Relaxed structures from a DFT study of gaseous Mg(EtCp)2; name: bis(ethylcyclopentadienyl)magnesium

They can include metastable forms and fragments. An ion may have rearranged or come apart. Learned potentials proposed many of the starting structures.

The neutral form of Mg(EtCp)2 (14 C, 18 H and 1 Mg atoms, singlet), relaxed in ωB97X-D3(BJ):
33
pbc="F F F"
Mg -0.935 0.213 0.588
C -0.153 2.354 0.997
C 0.271 1.996 -0.315
C 1.697 1.904 -0.803
C 2.601 1.03 0.07
C -0.902 1.806 -1.099
C -2.04 2.057 -0.281
C -1.576 2.399 1.014
H 0.501 2.587 1.839
H 2.121 2.921 -0.863
H 1.694 1.52 -1.837
H 2.235 -0.008 0.105
H 2.636 1.403 1.106
H 3.633 1.012 -0.313
H -0.918 1.539 -2.158
H -3.083 2.003 -0.598
H -2.198 2.653 1.874
C 0.043 -1.61 1.639
C -0.25 -2 0.302
C 0.748 -2.46 -0.734
C 0.609 -1.763 -2.089
C -1.665 -1.939 0.146
C -2.237 -1.529 1.384
C -1.181 -1.323 2.307
H 1.041 -1.566 2.08
H 1.766 -2.307 -0.339
H 0.641 -3.55 -0.872
H 0.766 -0.677 -1.994
H -0.396 -1.915 -2.516
H 1.342 -2.147 -2.816
H -2.22 -2.193 -0.758
H -3.302 -1.401 1.585
H -1.287 -1.009 3.347

The cation of Mg(EtCp)2 (14 C, 18 H and 1 Mg atoms, charge +1, doublet), relaxed in ωB97X-D3(BJ):
33
pbc="F F F"
Mg -0.918 0.307 0.565
C -0.152 2.374 1.014
C 0.26 2.032 -0.307
C 1.68 1.96 -0.814
C 2.596 1.076 0.035
C -0.93 1.842 -1.085
C -2.059 2.081 -0.252
C -1.58 2.409 1.049
H 0.51 2.625 1.845
H 2.09 2.983 -0.85
H 1.67 1.605 -1.857
H 2.241 0.03 0.046
H 2.642 1.427 1.078
H 3.624 1.069 -0.357
H -0.956 1.616 -2.152
H -3.104 2.054 -0.563
H -2.193 2.691 1.907
C 0.065 -1.623 1.661
C -0.224 -2.036 0.304
C 0.756 -2.511 -0.711
C 0.616 -1.817 -2.073
C -1.67 -1.946 0.118
C -2.234 -1.579 1.323
C -1.139 -1.377 2.301
H 1.06 -1.588 2.106
H 1.776 -2.404 -0.314
H 0.584 -3.598 -0.837
H 0.802 -0.734 -1.988
H -0.384 -1.964 -2.508
H 1.35 -2.228 -2.781
H -2.206 -2.199 -0.798
H -3.298 -1.476 1.543
H -1.278 -1.102 3.349

The anion of Mg(EtCp)2 (14 C, 18 H and 1 Mg atoms, charge -1, doublet), relaxed in ωB97X-D3(BJ):
33
pbc="F F F"
Mg -0.253 -0.642 1.169
C 1.011 -0.527 -0.973
C 2.046 -1.148 -0.22
C 3.374 -0.532 0.137
C 4.473 -0.82 -0.896
C 1.615 -2.455 0.103
C 0.318 -2.65 -0.441
C -0.051 -1.465 -1.125
H 1.051 0.477 -1.403
H 3.255 0.56 0.247
H 3.696 -0.903 1.126
H 4.631 -1.906 -1.002
H 5.435 -0.358 -0.609
H 4.187 -0.431 -1.887
H 2.16 -3.164 0.731
H -0.29 -3.553 -0.35
H -0.981 -1.303 -1.673
C -1.489 1.573 1.715
C -1.881 1.075 0.443
C -1.676 1.765 -0.881
C -2.829 2.711 -1.245
C -2.608 -0.126 0.666
C -2.663 -0.361 2.068
C -1.982 0.696 2.714
H -0.904 2.48 1.885
H -1.556 1.014 -1.68
H -0.731 2.336 -0.855
H -2.95 3.49 -0.474
H -3.78 2.158 -1.305
H -2.658 3.209 -2.216
H -3.056 -0.752 -0.11
H -3.126 -1.221 2.555
H -1.79 0.775 3.785
